Relaxed point defects in Rh3Zn4 (R-3)

Each is one defect in a periodic cell, named by the atoms that it adds and removes. Nearby atoms may have rearranged, and its site needn't be the most stable one. Unless it was free, the lattice is the bulk crystal's, which may come from another functional.

One Rh vacancy (Rh23Zn32), relaxed in r2SCAN:
55
Lattice="5.5985 -3.2323 -6.8813 0 6.4646 -6.8813 5.5985 3.2323 6.8813" pbc="T T T"
Zn 5.627 3.128 -11.121
Rh 3.3 3.716 -9.581
Rh 7.116 4.987 -9.594
Rh 6.348 0.964 -9.501
Zn 5.599 3.231 -8.576
Rh 4.025 1.475 -7.666
Rh 7.91 2.748 -7.65
Rh 4.84 5.479 -7.683
Zn 6.37 0.786 -6.911
Zn 3.091 3.744 -6.94
Zn 7.261 5.131 -6.942
Zn 5.562 -3.133 -6.825
Zn 5.587 3.218 -6.007
Rh 9.651 4.726 -5.936
Rh 2.275 6.027 -5.928
Zn 7.158 -1.307 -5.251
Zn 0.834 4.029 -5.205
Zn 8.76 7.007 -5.235
Zn 3.936 1.269 -5.132
Zn 8.097 2.76 -5.095
Zn 4.771 5.641 -5.127
Rh 6.345 1.008 -4.388
Rh 3.296 3.686 -4.388
Rh 7.165 5.025 -4.383
Zn 4.769 -0.842 -3.498
Zn 8.688 0.483 -3.497
Zn 1.67 1.916 -3.505
Zn 6.401 7.302 -3.488
Zn 5.612 3.248 -3.429
Zn 9.521 4.535 -3.385
Zn 2.496 5.948 -3.377
Rh 4.052 1.432 -2.536
Rh 7.927 2.772 -2.455
Rh 4.84 5.475 -2.497
Zn 6.419 0.82 -1.777
Zn 3.13 3.705 -1.773
Zn 7.261 5.179 -1.777
Zn 2.489 -0.495 -1.665
Zn 3.903 7.769 -1.673
Zn 10.366 2.401 -1.607
Rh 1.565 1.77 -0.959
Rh 8.872 0.453 -0.947
Zn 5.639 3.229 -0.851
Rh 6.333 7.488 -0.93
Zn 3.939 1.318 0.044
Zn 8.204 2.718 0.1
Zn 4.771 5.629 0.067
Rh 6.388 1.001 0.779
Rh 3.234 3.683 0.786
Rh 7.174 4.975 0.773
Zn 5.568 3.226 1.718
Rh 4.009 1.454 2.65
Rh 7.888 2.774 2.668
Rh 4.838 5.459 2.677
Zn 5.571 3.241 4.333

One Zn vacancy (Rh24Zn31), relaxed in r2SCAN:
55
Lattice="5.5985 -3.2323 -6.8813 0 6.4646 -6.8813 5.5985 3.2323 6.8813" pbc="T T T"
Zn 5.599 3.232 -13.51
Rh 6.388 0.908 -9.493
Rh 3.191 3.71 -9.493
Rh 7.216 5.079 -9.493
Zn 5.599 3.232 -8.854
Rh 4.055 1.494 -7.708
Rh 7.876 2.765 -7.708
Rh 4.864 5.438 -7.708
Zn 6.433 0.833 -6.914
Zn 3.103 3.709 -6.914
Zn 7.259 5.155 -6.914
Zn 5.599 3.232 -6.129
Rh 4.809 -0.908 -5.989
Rh 9.579 4.618 -5.989
Rh 2.408 5.987 -5.989
Zn 7.188 -1.408 -5.163
Zn 0.785 4.177 -5.163
Zn 8.823 6.929 -5.163
Zn 3.929 1.361 -5.128
Zn 8.054 2.722 -5.128
Zn 4.813 5.613 -5.128
Rh 6.356 0.956 -4.357
Rh 3.249 3.715 -4.357
Rh 7.191 5.026 -4.357
Zn 8.742 0.51 -3.474
Zn 1.669 1.871 -3.474
Zn 5.599 3.232 -3.485
Zn 6.384 7.316 -3.474
Zn 4.813 -0.944 -3.438
Zn 9.608 4.641 -3.438
Zn 2.374 6 -3.438
Rh 4.06 1.424 -2.528
Rh 7.934 2.804 -2.528
Rh 4.802 5.469 -2.528
Zn 2.495 -0.477 -1.687
Zn 6.446 0.866 -1.745
Zn 10.362 2.399 -1.687
Zn 3.125 3.681 -1.745
Zn 7.224 5.15 -1.745
Zn 3.938 7.774 -1.687
Rh 8.92 0.467 -0.893
Rh 1.543 1.739 -0.893
Zn 5.599 3.232 -0.86
Rh 6.333 7.491 -0.893
Zn 3.973 1.315 0.025
Zn 8.072 2.783 0.025
Zn 4.751 5.599 0.025
Rh 6.395 0.996 0.808
Rh 3.263 3.66 0.808
Rh 7.137 5.04 0.808
Zn 5.599 3.232 1.765
Rh 4.006 1.439 2.636
Rh 7.948 2.75 2.636
Rh 4.841 5.508 2.636
Zn 5.599 3.232 4.408
